Relaxed point defects in Mo3N2 (R-3m)

Each is one defect in a periodic cell, named by the atoms that it adds and removes. Nearby atoms may have rearranged, and its site needn't be the most stable one. Unless it was free, the lattice is the bulk crystal's, which may come from another functional.

O in place of one N atom (Mo48N31O), relaxed in r2SCAN:
80
Lattice="5.7016 -3.2918 -7.9598 0 6.5836 -7.9598 5.7016 3.2918 7.9598" pbc="T T T"
Mo 5.705 3.293 -13.122
Mo 5.705 1.639 -10.807
Mo 4.272 4.121 -10.807
Mo 7.138 4.121 -10.806
N 5.705 -1.639 -9.419
N 4.287 0.835 -9.426
N 7.122 0.835 -9.426
N 2.867 3.295 -9.426
N 8.542 3.295 -9.426
N 1.433 5.76 -9.419
N 4.284 5.75 -9.426
N 7.125 5.75 -9.426
N 9.976 5.76 -9.419
O 5.705 3.294 -9.314
Mo 4.317 -0.79 -7.957
Mo 7.092 -0.79 -7.957
Mo 2.86 1.651 -7.961
Mo 8.552 1.651 -7.96
Mo 1.474 4.134 -7.957
Mo 9.935 4.134 -7.957
Mo 2.861 6.537 -7.957
Mo 8.547 6.537 -7.957
Mo 5.706 6.581 -7.96
Mo 5.704 1.518 -7.937
Mo 4.166 4.181 -7.937
Mo 7.242 4.181 -7.937
N 5.705 -0.002 -6.477
N 4.276 2.469 -6.524
N 7.134 2.469 -6.525
N 2.85 4.942 -6.476
N 5.705 4.943 -6.525
N 8.559 4.941 -6.477
Mo 4.268 -0.827 -5.139
Mo 7.141 -0.828 -5.139
Mo 2.853 1.647 -5.144
Mo 8.556 1.647 -5.144
Mo 5.705 1.657 -5.143
Mo 1.418 4.11 -5.139
Mo 4.288 4.112 -5.143
Mo 7.122 4.112 -5.143
Mo 9.992 4.11 -5.139
Mo 2.854 6.598 -5.139
Mo 5.704 6.586 -5.144
Mo 8.556 6.598 -5.139
Mo 2.854 0.007 -2.814
Mo 5.705 0.004 -2.811
Mo 8.556 0.007 -2.814
Mo 1.433 2.468 -2.814
Mo 4.277 2.47 -2.811
Mo 7.132 2.469 -2.81
Mo 9.977 2.467 -2.814
Mo 2.856 4.939 -2.811
Mo 5.705 4.942 -2.811
Mo 8.554 4.938 -2.812
Mo 4.284 7.406 -2.814
Mo 7.125 7.406 -2.814
N 5.705 1.649 -1.458
N 4.28 4.116 -1.458
N 7.13 4.116 -1.457
N 2.849 1.645 -1.427
N 8.561 1.644 -1.427
N 5.704 6.591 -1.427
Mo 0.004 0.002 -0.006
Mo 4.314 2.491 0.002
Mo 7.095 2.49 0.002
Mo 5.704 4.899 0.002
N 1.436 0.829 1.437
N 7.129 0.823 1.45
N 9.973 0.829 1.437
N 8.556 3.296 1.449
N 4.277 5.762 1.45
N 7.132 5.762 1.449
N 5.705 8.222 1.437
N 4.281 0.823 1.45
N 2.853 3.296 1.45
N 5.705 3.294 1.469
Mo 4.277 2.469 2.812
Mo 7.133 2.469 2.812
Mo 5.705 4.942 2.812
Mo 5.705 3.294 5.149

Cu in place of one Mo atom (CuMo47N32), relaxed in r2SCAN:
80
Lattice="5.7016 -3.2918 -7.9598 0 6.5836 -7.9598 5.7016 3.2918 7.9598" pbc="T T T"
Mo 5.702 3.292 -15.821
Cu 5.702 3.292 -12.867
Mo 5.702 1.657 -10.78
Mo 4.286 4.109 -10.78
Mo 7.117 4.109 -10.78
N 5.702 -1.622 -9.414
N 4.275 0.84 -9.439
N 7.129 0.84 -9.439
N 2.865 3.282 -9.439
N 8.538 3.282 -9.439
N 1.446 5.749 -9.414
N 9.957 5.749 -9.414
N 4.292 5.753 -9.439
N 7.111 5.753 -9.439
N 5.702 3.292 -9.313
Mo 4.303 -0.783 -7.958
Mo 7.1 -0.783 -7.958
Mo 2.854 1.648 -7.966
Mo 5.702 1.586 -7.966
Mo 8.549 1.648 -7.966
Mo 1.474 4.118 -7.958
Mo 4.224 4.145 -7.966
Mo 7.179 4.145 -7.966
Mo 9.93 4.118 -7.958
Mo 2.872 6.54 -7.958
Mo 8.531 6.54 -7.958
Mo 5.702 6.58 -7.966
N 5.702 -0.032 -6.479
N 4.278 2.47 -6.518
N 7.125 2.47 -6.518
N 5.702 4.935 -6.518
N 2.823 4.954 -6.479
N 8.58 4.954 -6.479
Mo 5.702 1.643 -5.156
Mo 4.274 4.116 -5.156
Mo 7.129 4.116 -5.156
Mo 4.274 -0.866 -5.144
Mo 7.129 -0.866 -5.144
Mo 2.851 1.646 -5.146
Mo 8.552 1.646 -5.146
Mo 1.387 4.134 -5.144
Mo 10.016 4.134 -5.144
Mo 2.815 6.607 -5.144
Mo 5.702 6.583 -5.146
Mo 8.589 6.607 -5.144
Mo 2.85 0.004 -2.817
Mo 5.702 0 -2.829
Mo 8.553 0.004 -2.817
Mo 1.429 2.466 -2.817
Mo 4.28 2.471 -2.816
Mo 7.124 2.471 -2.816
Mo 9.975 2.466 -2.817
Mo 2.851 4.938 -2.829
Mo 5.702 4.934 -2.816
Mo 8.552 4.938 -2.829
Mo 4.28 7.405 -2.817
Mo 7.123 7.405 -2.817
N 5.702 1.646 -1.451
N 4.277 4.115 -1.451
N 7.127 4.115 -1.451
N 2.847 1.644 -1.445
N 8.556 1.644 -1.445
N 5.702 6.588 -1.445
Mo 4.287 2.475 -0.004
Mo 7.117 2.475 -0.004
Mo 5.702 4.926 -0.004
N 1.447 0.835 1.339
N 9.956 0.835 1.339
N 5.702 8.205 1.339
N 4.276 0.818 1.465
N 7.127 0.818 1.465
N 2.846 3.295 1.465
N 5.702 3.292 1.451
N 8.557 3.295 1.465
N 4.272 5.763 1.465
N 7.132 5.763 1.465
Mo 4.285 2.474 2.817
Mo 7.119 2.474 2.817
Mo 5.702 4.928 2.817
Mo 5.702 3.292 5.195

Cu in place of one N atom (CuMo48N31), relaxed in r2SCAN:
80
Lattice="5.7016 -3.2918 -7.9598 0 6.5836 -7.9598 5.7016 3.2918 7.9598" pbc="T T T"
Mo 5.702 3.292 -13.126
Mo 5.702 1.526 -10.881
Mo 4.173 4.175 -10.881
Mo 7.231 4.175 -10.881
N 5.702 -1.651 -9.41
N 4.289 0.818 -9.43
N 7.114 0.818 -9.43
N 2.853 3.306 -9.43
N 8.55 3.306 -9.43
N 1.421 5.763 -9.41
N 4.265 5.752 -9.43
N 7.138 5.752 -9.43
N 9.982 5.763 -9.41
Cu 5.702 3.292 -9.345
Mo 4.282 -0.811 -7.956
Mo 7.122 -0.811 -7.956
Mo 1.438 4.114 -7.956
Mo 9.965 4.114 -7.956
Mo 2.858 6.573 -7.956
Mo 8.545 6.573 -7.956
Mo 5.702 1.462 -7.901
Mo 4.117 4.207 -7.901
Mo 7.286 4.207 -7.901
N 5.702 -0.046 -6.451
N 4.266 2.463 -6.519
N 7.137 2.463 -6.519
N 5.702 4.95 -6.519
N 2.811 4.961 -6.451
N 8.593 4.961 -6.451
Mo 4.26 -0.825 -5.151
Mo 7.143 -0.825 -5.151
Mo 1.416 4.102 -5.151
Mo 9.988 4.102 -5.151
Mo 2.857 6.598 -5.151
Mo 8.546 6.598 -5.151
Mo 2.85 1.646 -5.149
Mo 8.553 1.646 -5.149
Mo 5.702 1.653 -5.143
Mo 4.282 4.111 -5.143
Mo 7.121 4.111 -5.143
Mo 5.702 6.584 -5.149
Mo 2.828 0.023 -2.809
Mo 5.702 -0.004 -2.808
Mo 8.575 0.023 -2.809
Mo 1.434 2.438 -2.809
Mo 9.97 2.438 -2.809
Mo 4.28 2.471 -2.811
Mo 7.123 2.471 -2.811
Mo 2.848 4.94 -2.808
Mo 5.702 4.933 -2.811
Mo 8.556 4.94 -2.808
Mo 4.307 7.415 -2.809
Mo 7.096 7.415 -2.809
N 5.702 1.645 -1.458
N 4.276 4.115 -1.458
N 7.127 4.115 -1.458
N 2.858 1.65 -1.429
N 8.545 1.65 -1.429
N 5.702 6.575 -1.429
Mo 0 0 0.001
Mo 5.702 0.004 -0.005
Mo 4.285 2.474 0.001
Mo 7.118 2.474 0.001
Mo 2.854 4.936 -0.005
Mo 5.702 4.927 0.001
Mo 8.549 4.936 -0.005
N 1.441 0.832 1.447
N 4.282 0.824 1.45
N 7.122 0.824 1.45
N 9.962 0.832 1.447
N 2.855 3.296 1.45
N 8.549 3.296 1.45
N 4.275 5.755 1.45
N 7.129 5.755 1.45
N 5.702 8.212 1.447
N 5.702 3.292 1.461
Mo 4.277 2.469 2.813
Mo 7.126 2.469 2.813
Mo 5.702 4.937 2.813
Mo 5.702 3.292 5.152

Ag in place of one Mo atom (AgMo47N32), relaxed in r2SCAN:
80
Lattice="5.7016 -3.2918 -7.9598 0 6.5836 -7.9598 5.7016 3.2918 7.9598" pbc="T T T"
Mo 5.702 3.292 -15.836
Ag 5.702 3.292 -12.868
Mo 5.702 1.63 -10.757
Mo 4.262 4.123 -10.757
Mo 7.141 4.123 -10.757
N 5.702 -1.624 -9.41
N 4.269 0.838 -9.439
N 7.134 0.838 -9.439
N 2.86 3.278 -9.439
N 8.543 3.278 -9.439
N 1.445 5.75 -9.41
N 9.959 5.75 -9.41
N 4.292 5.76 -9.439
N 7.111 5.76 -9.439
N 5.702 3.292 -9.316
Mo 4.307 -0.774 -7.959
Mo 7.097 -0.774 -7.959
Mo 2.853 1.647 -7.968
Mo 5.702 1.589 -7.961
Mo 1.483 4.117 -7.959
Mo 4.227 4.143 -7.961
Mo 7.177 4.143 -7.961
Mo 9.92 4.117 -7.959
Mo 2.878 6.533 -7.959
Mo 8.525 6.533 -7.959
N 5.702 -0.029 -6.47
N 4.28 2.471 -6.518
N 7.123 2.471 -6.518
N 5.702 4.933 -6.518
N 2.825 4.952 -6.47
N 8.578 4.952 -6.47
Mo 5.702 1.646 -5.152
Mo 4.276 4.115 -5.152
Mo 7.127 4.115 -5.152
Mo 4.256 -0.844 -5.141
Mo 7.147 -0.844 -5.141
Mo 2.853 1.647 -5.145
Mo 8.551 1.647 -5.145
Mo 1.397 4.108 -5.141
Mo 10.006 4.108 -5.141
Mo 2.843 6.611 -5.141
Mo 5.702 6.582 -5.145
Mo 8.56 6.611 -5.141
Mo 2.849 0.007 -2.816
Mo 5.702 0.004 -2.832
Mo 8.554 0.007 -2.816
Mo 1.43 2.464 -2.816
Mo 4.279 2.47 -2.815
Mo 7.124 2.47 -2.815
Mo 9.973 2.464 -2.816
Mo 2.854 4.936 -2.832
Mo 5.702 4.935 -2.815
Mo 8.549 4.936 -2.832
Mo 4.283 7.405 -2.816
Mo 7.12 7.405 -2.816
N 5.702 1.647 -1.451
N 4.278 4.114 -1.451
N 7.126 4.114 -1.451
N 2.848 1.644 -1.438
N 8.555 1.644 -1.438
N 5.702 6.587 -1.438
Mo 5.702 -0.003 -0.008
Mo 4.294 2.479 -0.005
Mo 7.11 2.479 -0.005
Mo 2.848 4.939 -0.008
Mo 5.702 4.918 -0.005
N 1.483 0.856 1.302
N 9.92 0.856 1.302
N 5.702 8.163 1.302
N 5.702 3.292 1.449
N 4.284 0.82 1.462
N 7.119 0.82 1.462
N 2.852 3.3 1.462
N 8.551 3.3 1.462
N 4.269 5.755 1.462
N 7.134 5.755 1.462
Mo 4.29 2.477 2.816
Mo 7.114 2.477 2.816
Mo 5.702 4.922 2.816
Mo 5.702 3.292 5.193

Ag in place of one N atom (AgMo48N31), relaxed in r2SCAN:
80
Lattice="5.7016 -3.2918 -7.9598 0 6.5836 -7.9598 5.7016 3.2918 7.9598" pbc="T T T"
Mo 5.702 3.292 -15.875
Mo 5.702 3.292 -13.032
Mo 5.702 1.219 -11.005
Mo 3.906 4.328 -11.005
Mo 7.497 4.328 -11.005
Ag 5.702 3.292 -9.735
N 5.702 -1.661 -9.399
N 4.273 0.806 -9.407
N 7.13 0.806 -9.407
N 2.834 3.298 -9.407
N 8.569 3.298 -9.407
N 1.412 5.768 -9.399
N 4.263 5.772 -9.407
N 7.14 5.772 -9.407
N 9.991 5.768 -9.399
Mo 4.325 -0.802 -7.942
Mo 7.078 -0.802 -7.942
Mo 5.702 1.484 -7.913
Mo 1.468 4.147 -7.942
Mo 9.935 4.147 -7.942
Mo 4.136 4.196 -7.913
Mo 7.267 4.196 -7.913
Mo 2.844 6.531 -7.942
Mo 8.559 6.531 -7.942
N 5.702 -0.013 -6.477
N 4.268 2.464 -6.524
N 7.135 2.464 -6.524
N 2.84 4.944 -6.477
N 5.702 4.947 -6.524
N 8.564 4.944 -6.477
Mo 4.266 -0.792 -5.161
Mo 7.137 -0.792 -5.161
Mo 1.447 4.09 -5.161
Mo 9.956 4.09 -5.161
Mo 2.883 6.577 -5.161
Mo 8.52 6.577 -5.161
Mo 2.853 1.647 -5.149
Mo 8.55 1.647 -5.149
Mo 5.702 1.667 -5.137
Mo 4.295 4.104 -5.137
Mo 7.108 4.104 -5.137
Mo 5.702 6.581 -5.149
Mo 5.702 0.006 -2.806
Mo 2.811 0.071 -2.793
Mo 8.592 0.071 -2.793
Mo 1.467 2.399 -2.793
Mo 9.936 2.399 -2.793
Mo 4.288 2.476 -2.805
Mo 7.115 2.476 -2.805
Mo 2.856 4.935 -2.806
Mo 5.702 4.924 -2.805
Mo 8.547 4.935 -2.806
Mo 4.358 7.406 -2.793
Mo 7.045 7.406 -2.793
N 5.702 1.647 -1.464
N 4.277 4.114 -1.464
N 7.126 4.114 -1.464
N 2.881 1.664 -1.355
N 8.522 1.664 -1.355
N 5.702 6.548 -1.355
Mo 5.702 0.006 -0.007
Mo 4.336 2.503 0.021
Mo 7.067 2.503 0.021
Mo 2.856 4.935 -0.007
Mo 5.702 4.868 0.021
Mo 8.547 4.935 -0.007
N 4.283 0.832 1.431
N 7.12 0.832 1.431
N 2.862 3.293 1.431
N 8.541 3.293 1.431
N 4.281 5.75 1.431
N 7.122 5.75 1.431
N 1.426 0.823 1.479
N 9.977 0.823 1.479
N 5.702 3.292 1.536
N 5.702 8.229 1.479
Mo 4.259 2.459 2.845
Mo 7.144 2.459 2.845
Mo 5.702 4.958 2.845
Mo 5.702 3.292 5.153

La in place of one Mo atom (LaMo47N32), relaxed in r2SCAN:
80
Lattice="5.7016 -3.2918 -7.9598 0 6.5836 -7.9598 5.7016 3.2918 7.9598" pbc="T T T"
Mo 5.702 3.292 -13.068
Mo 5.702 1.649 -10.769
Mo 4.279 4.113 -10.769
Mo 7.125 4.113 -10.769
N 5.702 -1.512 -9.543
N 1.541 5.694 -9.543
N 9.862 5.694 -9.543
N 4.268 0.832 -9.431
N 7.135 0.832 -9.431
N 2.854 3.28 -9.431
N 5.702 3.292 -9.416
N 8.549 3.28 -9.431
N 4.288 5.764 -9.431
N 7.115 5.764 -9.431
Mo 4.206 -0.702 -7.96
Mo 2.851 1.646 -7.96
Mo 5.702 1.624 -7.957
Mo 1.495 3.994 -7.96
Mo 4.257 4.126 -7.957
Mo 7.146 4.126 -7.957
N 5.702 0.011 -6.512
N 4.278 2.47 -6.523
N 7.125 2.47 -6.523
N 2.86 4.932 -6.512
N 5.702 4.936 -6.523
N 8.543 4.932 -6.512
Mo 4.277 -0.802 -5.122
Mo 7.126 -0.802 -5.122
Mo 2.858 1.65 -5.149
Mo 8.546 1.65 -5.149
Mo 5.702 1.668 -5.146
Mo 1.444 4.105 -5.122
Mo 4.295 4.104 -5.146
Mo 7.108 4.104 -5.146
Mo 9.959 4.105 -5.122
Mo 2.869 6.572 -5.122
Mo 5.702 6.576 -5.149
Mo 8.534 6.572 -5.122
Mo 2.869 0.011 -2.837
Mo 5.702 0.008 -2.811
Mo 8.534 0.011 -2.837
Mo 1.444 2.479 -2.837
Mo 4.295 2.48 -2.814
Mo 7.108 2.48 -2.814
Mo 9.959 2.479 -2.837
Mo 2.858 4.934 -2.811
Mo 5.702 4.916 -2.814
Mo 8.546 4.934 -2.811
Mo 4.277 7.385 -2.837
Mo 7.126 7.385 -2.837
N 5.702 1.648 -1.437
N 2.86 1.651 -1.447
N 8.543 1.651 -1.447
N 4.278 4.114 -1.437
N 7.125 4.114 -1.437
N 5.702 6.573 -1.447
La 0 0 0
Mo 2.99 0 0
Mo 5.702 0 0
Mo 8.413 0 0
Mo 4.257 2.458 -0.003
Mo 7.146 2.458 -0.003
Mo 1.495 2.59 0
Mo 2.851 4.938 0
Mo 5.702 4.96 -0.003
Mo 4.206 7.286 0
N 4.288 0.82 1.472
N 7.115 0.82 1.472
N 2.854 3.303 1.472
N 5.702 3.292 1.456
N 8.549 3.303 1.472
N 4.268 5.752 1.472
N 7.135 5.752 1.472
N 1.541 0.89 1.583
N 9.862 0.89 1.583
N 5.702 8.096 1.583
Mo 4.279 2.47 2.809
Mo 7.125 2.47 2.809
Mo 5.702 4.935 2.809
Mo 5.702 3.292 5.108

La in place of one N atom (LaMo48N31), relaxed in r2SCAN:
80
Lattice="5.7016 -3.2918 -7.9598 0 6.5836 -7.9598 5.7016 3.2918 7.9598" pbc="T T T"
Mo 5.709 3.296 -15.905
Mo 5.714 3.3 -13.096
Mo 5.672 1.357 -11.076
Mo 4.002 4.233 -11.082
Mo 7.466 4.304 -11.144
La 5.787 3.35 -9.651
N 5.703 -1.649 -9.414
N 4.274 0.808 -9.402
N 7.119 0.828 -9.38
N 2.836 3.297 -9.4
N 8.572 3.304 -9.381
N 1.423 5.763 -9.415
N 4.276 5.751 -9.38
N 7.147 5.77 -9.381
N 9.988 5.766 -9.419
Mo 7.069 -0.789 -7.957
Mo 2.851 6.516 -7.958
Mo 4.326 -0.804 -7.948
Mo 2.901 1.675 -7.95
Mo 1.466 4.149 -7.948
Mo 9.941 4.149 -7.945
Mo 8.563 6.533 -7.946
Mo 5.643 1.499 -7.845
Mo 4.117 4.137 -7.843
Mo 7.292 4.206 -7.825
N 5.694 -0.018 -6.466
N 7.147 2.453 -6.479
N 2.83 4.94 -6.464
N 5.698 4.963 -6.48
N 4.262 2.46 -6.443
N 8.593 4.96 -6.436
Mo 4.252 -0.793 -5.16
Mo 7.147 -0.781 -5.186
Mo 1.438 4.079 -5.159
Mo 9.972 4.081 -5.158
Mo 2.897 6.58 -5.186
Mo 8.52 6.594 -5.16
Mo 2.834 1.636 -5.139
Mo 8.558 1.643 -5.141
Mo 5.709 1.658 -5.097
Mo 4.29 4.115 -5.098
Mo 7.12 4.111 -5.106
Mo 5.702 6.589 -5.142
Mo 5.703 -0.016 -2.802
Mo 2.83 0.051 -2.798
Mo 8.588 0.064 -2.799
Mo 1.459 2.426 -2.798
Mo 9.947 2.422 -2.796
Mo 4.282 2.472 -2.802
Mo 7.119 2.477 -2.795
Mo 2.839 4.945 -2.801
Mo 5.705 4.926 -2.795
Mo 8.548 4.935 -2.795
Mo 4.351 7.406 -2.799
Mo 7.07 7.403 -2.796
N 5.694 1.636 -1.475
N 4.265 4.112 -1.473
N 2.872 1.658 -1.369
N 8.531 1.657 -1.364
N 7.134 4.118 -1.429
N 5.701 6.559 -1.363
Mo 5.72 0.048 -0.002
Mo 4.331 2.499 0.017
Mo 7.043 2.474 0.02
Mo 2.9 4.932 -0.002
Mo 5.664 4.862 0.02
N 1.437 0.83 1.435
N 4.293 0.845 1.419
N 7.124 0.837 1.432
N 2.879 3.295 1.419
N 8.528 3.297 1.413
N 7.119 5.738 1.413
N 4.287 5.751 1.434
N 9.977 0.831 1.458
N 5.694 3.287 1.522
N 5.707 8.225 1.46
Mo 4.263 2.461 2.842
Mo 7.137 2.469 2.831
Mo 5.706 4.946 2.831
Mo 5.709 3.296 5.137

Pd in place of one Mo atom (Mo47N32Pd), relaxed in r2SCAN:
80
Lattice="5.7016 -3.2918 -7.9598 0 6.5836 -7.9598 5.7016 3.2918 7.9598" pbc="T T T"
Mo 5.702 3.292 -15.815
Pd 5.702 3.292 -12.825
Mo 5.702 1.632 -10.771
Mo 4.264 4.122 -10.771
Mo 7.139 4.122 -10.771
N 5.702 -1.624 -9.413
N 4.27 0.838 -9.442
N 7.133 0.838 -9.442
N 2.861 3.279 -9.442
N 8.542 3.279 -9.442
N 1.444 5.75 -9.413
N 9.959 5.75 -9.413
N 4.293 5.758 -9.442
N 7.111 5.758 -9.442
N 5.702 3.292 -9.332
Mo 4.307 -0.776 -7.96
Mo 7.096 -0.776 -7.96
Mo 2.857 1.649 -7.967
Mo 5.702 1.596 -7.967
Mo 8.546 1.649 -7.967
Mo 1.481 4.118 -7.96
Mo 4.233 4.14 -7.967
Mo 7.17 4.14 -7.967
Mo 9.922 4.118 -7.96
Mo 2.876 6.534 -7.96
Mo 8.527 6.534 -7.96
Mo 5.702 6.577 -7.967
N 5.702 -0.03 -6.477
N 4.28 2.471 -6.515
N 7.123 2.471 -6.515
N 5.702 4.933 -6.515
N 2.825 4.953 -6.477
N 8.578 4.953 -6.477
Mo 5.702 1.643 -5.153
Mo 4.274 4.116 -5.153
Mo 7.13 4.116 -5.153
Mo 4.265 -0.861 -5.143
Mo 7.139 -0.861 -5.143
Mo 2.853 1.647 -5.144
Mo 8.55 1.647 -5.144
Mo 1.387 4.124 -5.143
Mo 10.016 4.124 -5.143
Mo 2.824 6.612 -5.143
Mo 5.702 6.581 -5.144
Mo 8.579 6.612 -5.143
Mo 2.85 0.007 -2.817
Mo 5.702 0.01 -2.83
Mo 8.553 0.007 -2.817
Mo 1.431 2.465 -2.817
Mo 4.279 2.47 -2.812
Mo 7.124 2.47 -2.812
Mo 9.972 2.465 -2.817
Mo 2.86 4.933 -2.83
Mo 5.702 4.935 -2.812
Mo 8.544 4.933 -2.83
Mo 4.283 7.404 -2.817
Mo 7.121 7.404 -2.817
N 2.849 1.645 -1.441
N 5.702 1.649 -1.445
N 8.554 1.645 -1.441
N 4.279 4.113 -1.445
N 7.124 4.113 -1.445
N 5.702 6.585 -1.441
Mo 4.293 2.478 -0.003
Mo 7.111 2.478 -0.003
Mo 5.702 4.919 -0.003
N 1.477 0.852 1.309
N 9.927 0.852 1.309
N 5.702 8.171 1.309
N 4.281 0.816 1.465
N 7.123 0.816 1.465
N 2.847 3.299 1.465
N 5.702 3.292 1.454
N 8.556 3.299 1.465
N 4.268 5.76 1.465
N 7.135 5.76 1.465
Mo 4.286 2.475 2.815
Mo 7.117 2.475 2.815
Mo 5.702 4.926 2.815
Mo 5.702 3.292 5.192

Pd in place of one N atom (Mo48N31Pd), relaxed in r2SCAN:
80
Lattice="5.7016 -3.2918 -7.9598 0 6.5836 -7.9598 5.7016 3.2918 7.9598" pbc="T T T"
Mo 5.702 3.292 -15.907
Mo 5.702 3.292 -13.117
Mo 5.702 1.464 -10.912
Mo 4.119 4.206 -10.912
Mo 7.285 4.206 -10.912
N 5.702 -1.66 -9.408
N 4.283 0.799 -9.429
N 7.12 0.799 -9.429
N 2.833 3.31 -9.429
N 8.57 3.31 -9.429
N 1.414 5.767 -9.408
N 4.252 5.767 -9.429
N 7.151 5.767 -9.429
N 9.99 5.767 -9.408
Pd 5.702 3.292 -9.28
Mo 4.272 -0.828 -7.947
Mo 5.702 1.354 -7.909
Mo 1.419 4.113 -7.947
Mo 4.023 4.261 -7.909
Mo 7.38 4.261 -7.909
N 4.251 2.454 -6.54
N 7.152 2.454 -6.54
N 5.702 4.967 -6.54
N 5.702 -0.067 -6.428
N 2.792 4.971 -6.428
N 8.611 4.971 -6.428
Mo 2.849 1.645 -5.154
Mo 8.554 1.645 -5.154
Mo 5.702 1.659 -5.161
Mo 4.288 4.108 -5.161
Mo 7.116 4.108 -5.161
Mo 5.702 6.585 -5.154
Mo 4.256 -0.82 -5.14
Mo 7.147 -0.82 -5.14
Mo 1.418 4.096 -5.14
Mo 9.985 4.096 -5.14
Mo 2.864 6.599 -5.14
Mo 8.54 6.599 -5.14
Mo 2.818 0.029 -2.81
Mo 5.702 0.002 -2.81
Mo 8.585 0.029 -2.81
Mo 1.435 2.426 -2.81
Mo 9.969 2.426 -2.81
Mo 4.28 2.471 -2.821
Mo 7.123 2.471 -2.821
Mo 2.852 4.937 -2.81
Mo 5.702 4.934 -2.821
Mo 8.551 4.937 -2.81
Mo 4.318 7.42 -2.81
Mo 7.085 7.42 -2.81
N 5.702 1.651 -1.468
N 4.281 4.112 -1.468
N 7.122 4.112 -1.468
N 2.861 1.652 -1.424
N 8.542 1.652 -1.424
N 5.702 6.572 -1.424
Mo 2.849 0.006 0.013
Mo 5.702 0.017 -0.007
Mo 8.554 0.006 0.013
Mo 1.43 2.464 0.013
Mo 4.293 2.479 -0.003
Mo 7.11 2.479 -0.003
Mo 2.865 4.929 -0.007
Mo 5.702 4.918 -0.003
Mo 8.538 4.929 -0.007
Mo 4.282 7.405 0.013
N 4.28 0.828 1.446
N 7.123 0.828 1.446
N 2.857 3.292 1.446
N 8.546 3.292 1.446
N 4.279 5.755 1.446
N 7.124 5.755 1.446
N 1.443 0.833 1.468
N 9.96 0.833 1.468
N 5.702 3.292 1.462
N 5.702 8.209 1.468
Mo 4.278 2.47 2.81
Mo 7.125 2.47 2.81
Mo 5.702 4.935 2.81
Mo 5.702 3.292 5.151

Mg in place of one Mo atom (MgMo47N32), relaxed in r2SCAN:
80
Lattice="5.7016 -3.2918 -7.9598 0 6.5836 -7.9598 5.7016 3.2918 7.9598" pbc="T T T"
Mo 5.705 3.293 -13.187
Mo 5.705 1.654 -10.781
Mo 4.285 4.113 -10.781
Mo 7.124 4.113 -10.781
N 5.705 -1.622 -9.367
N 4.281 0.836 -9.431
N 7.129 0.837 -9.432
N 2.865 3.289 -9.432
N 5.704 3.293 -9.41
N 8.544 3.289 -9.431
N 1.447 5.752 -9.368
N 4.289 5.755 -9.432
N 7.121 5.755 -9.432
N 9.962 5.752 -9.368
Mo 4.237 -0.751 -7.959
Mo 2.854 1.648 -7.959
Mo 5.705 1.634 -7.963
Mo 1.468 4.045 -7.959
Mo 4.268 4.124 -7.963
Mo 7.141 4.123 -7.963
N 5.705 0.004 -6.508
N 4.28 2.471 -6.511
N 7.13 2.471 -6.511
N 2.856 4.938 -6.508
N 5.705 4.939 -6.511
N 8.553 4.938 -6.508
Mo 4.281 -0.831 -5.154
Mo 7.128 -0.831 -5.154
Mo 1.421 4.123 -5.154
Mo 9.989 4.123 -5.154
Mo 2.844 6.589 -5.154
Mo 8.565 6.589 -5.154
Mo 2.859 1.651 -5.135
Mo 5.705 1.651 -5.148
Mo 8.55 1.651 -5.135
Mo 4.282 4.115 -5.148
Mo 7.127 4.115 -5.148
Mo 5.705 6.579 -5.135
Mo 2.844 -0.002 -2.804
Mo 5.705 0.008 -2.823
Mo 8.565 -0.002 -2.804
Mo 1.42 2.464 -2.804
Mo 4.282 2.472 -2.81
Mo 7.127 2.473 -2.81
Mo 9.989 2.464 -2.804
Mo 2.859 4.936 -2.823
Mo 5.705 4.936 -2.81
Mo 8.55 4.937 -2.823
Mo 4.281 7.419 -2.804
Mo 7.129 7.419 -2.804
N 2.856 1.649 -1.451
N 8.553 1.649 -1.45
N 5.705 6.582 -1.451
N 5.705 1.648 -1.446
N 4.28 4.116 -1.446
N 7.13 4.116 -1.447
Mg 0.003 0.002 0.001
Mo 2.937 0.002 0.001
Mo 5.705 0.002 0.001
Mo 8.474 0.002 0.001
Mo 1.47 2.542 0.001
Mo 4.266 2.463 0.005
Mo 7.143 2.464 0.005
Mo 2.854 4.94 0.001
Mo 5.705 4.954 0.005
Mo 4.239 7.337 0.001
N 1.448 0.835 1.41
N 9.962 0.835 1.411
N 5.705 8.21 1.411
N 4.289 0.832 1.474
N 7.121 0.832 1.474
N 2.865 3.298 1.474
N 5.704 3.293 1.451
N 8.544 3.298 1.474
N 4.281 5.751 1.474
N 7.129 5.751 1.474
Mo 4.285 2.474 2.824
Mo 7.124 2.474 2.824
Mo 5.705 4.933 2.824
Mo 5.705 3.294 5.23
